Relaxed structures: CaPdF5

In CaPdF5, every F atom was replaced by Cl or Br. Each began in the structure of CaPdF5, and the atoms and the lattice relaxed within its symmetry.

CaPdF5 (C2/c), relaxed in PBEsol (our DFT code):
{"group": "C2/c", "cell": {"a": 9.176, "b": 6.356, "c": 8.167, "beta": 116.49}, "sites": [["Ca", "4e", 0, 0.4555, 0.75], ["F", "4e", 0, 0.0854, 0.75], ["F", "8f", 0.0067, 0.3071, 0.4747], ["F", "8f", 0.235, 0.0124, 0.1195], ["Pd", "4a", 0, 0, 0]]}

CaPdF5 (C2/c), relaxed in vdW-DF2 (VASP):
{"group": "C2/c", "cell": {"a": 9.403, "b": 6.545, "c": 8.324, "beta": 116.4}, "sites": [["Ca", "4e", 0, 0.4575, 0.75], ["F", "4e", 0, 0.0923, 0.75], ["F", "8f", 0.0124, 0.3082, 0.4737], ["F", "8f", 0.2357, 0.0211, 0.1228], ["Pd", "4a", 0, 0, 0]]}

CaPdF5 (C2/c), relaxed in r2SCAN+SOC (our DFT code):
{"group": "C2/c", "cell": {"a": 9.21, "b": 6.385, "c": 8.159, "beta": 116.43}, "sites": [["Ca", "4e", 0, 0.4556, 0.75], ["F", "4e", 0, 0.0854, 0.75], ["F", "8f", 0.0085, 0.3065, 0.4744], ["F", "8f", 0.2344, 0.0155, 0.1201], ["Pd", "4a", 0, 0, 0]]}

CaPdF5 (C2/c), relaxed in HSE06 (our DFT code):
{"group": "C2/c", "cell": {"a": 9.211, "b": 6.397, "c": 8.196, "beta": 116.52}, "sites": [["Ca", "4e", 0, 0.4566, 0.75], ["F", "4e", 0, 0.0816, 0.75], ["F", "8f", 0.008, 0.3033, 0.4739], ["F", "8f", 0.2334, 0.0148, 0.119], ["Pd", "4a", 0, 0, 0]]}

CaPdCl5 (C2/c), unstable to distortion according to a learned potential, relaxed in PBEsol (our DFT code):
{"group": "C2/c", "cell": {"a": 8.806, "b": 9.355, "c": 9.053, "beta": 110.85}, "sites": [["Ca", "4e", 0, 0.4384, 0.75], ["Cl", "4e", 0, 0.2685, 0.25], ["Cl", "8f", 0.0773, 0.1911, 0.6298], ["Cl", "8f", 0.2121, 0.4884, 0.5507], ["Pd", "4d", 0.25, 0.25, 0.5]]}

CaPdCl5 (C2/c), unstable to distortion according to a learned potential, relaxed in HSE06 (our DFT code):
{"group": "C2/c", "cell": {"a": 8.992, "b": 9.515, "c": 9.246, "beta": 111.44}, "sites": [["Ca", "4e", 0, 0.4388, 0.75], ["Cl", "4e", 0, 0.2682, 0.25], ["Cl", "8f", 0.0858, 0.197, 0.6331], ["Cl", "8f", 0.2141, 0.4863, 0.543], ["Pd", "4d", 0.25, 0.25, 0.5]]}

CaPdBr5 (C2/c), unstable to distortion according to a learned potential, relaxed in PBEsol (our DFT code):
{"group": "C2/c", "cell": {"a": 9.33, "b": 9.851, "c": 9.522, "beta": 110.64}, "sites": [["Br", "4e", 0, 0.2662, 0.25], ["Br", "8f", 0.0726, 0.1917, 0.6282], ["Br", "8f", 0.2147, 0.4909, 0.552], ["Ca", "4e", 0, 0.4419, 0.75], ["Pd", "4d", 0.25, 0.25, 0.5]]}

CaPdBr5 (C2/c), unstable to distortion according to a learned potential, relaxed in vdW-DF2 (VASP) (doubtful: it relaxed to a cell whose proportions differ from the given one's by over 8%):
{"group": "C2/c", "cell": {"a": 10.037, "b": 9.434, "c": 10.129, "beta": 109.63}, "sites": [["Br", "4e", 0, 0.2522, 0.25], ["Br", "8f", 0.0833, 0.3194, 0.6319], ["Br", "8f", 0.2045, 0.014, 0.0363], ["Ca", "4e", 0, 0.0596, 0.75], ["Pd", "4d", 0.25, 0.25, 0.5]]}

CaPdBr5 (C2/c), unstable to distortion according to a learned potential, relaxed in r2SCAN+SOC (our DFT code):
{"group": "C2/c", "cell": {"a": 9.537, "b": 9.805, "c": 9.756, "beta": 110.72}, "sites": [["Br", "4e", 0, 0.2615, 0.25], ["Br", "8f", 0.0796, 0.1913, 0.6304], ["Br", "8f", 0.2128, 0.495, 0.5451], ["Ca", "4e", 0, 0.4419, 0.75], ["Pd", "4d", 0.25, 0.25, 0.5]]}

CaPdBr5 (C2/c), unstable to distortion according to a learned potential, relaxed in HSE06 (our DFT code):
{"group": "C2/c", "cell": {"a": 9.55, "b": 10.057, "c": 9.745, "beta": 111.21}, "sites": [["Br", "4e", 0, 0.266, 0.25], ["Br", "8f", 0.084, 0.199, 0.6342], ["Br", "8f", 0.2174, 0.4883, 0.5426], ["Ca", "4e", 0, 0.4434, 0.75], ["Pd", "4d", 0.25, 0.25, 0.5]]}
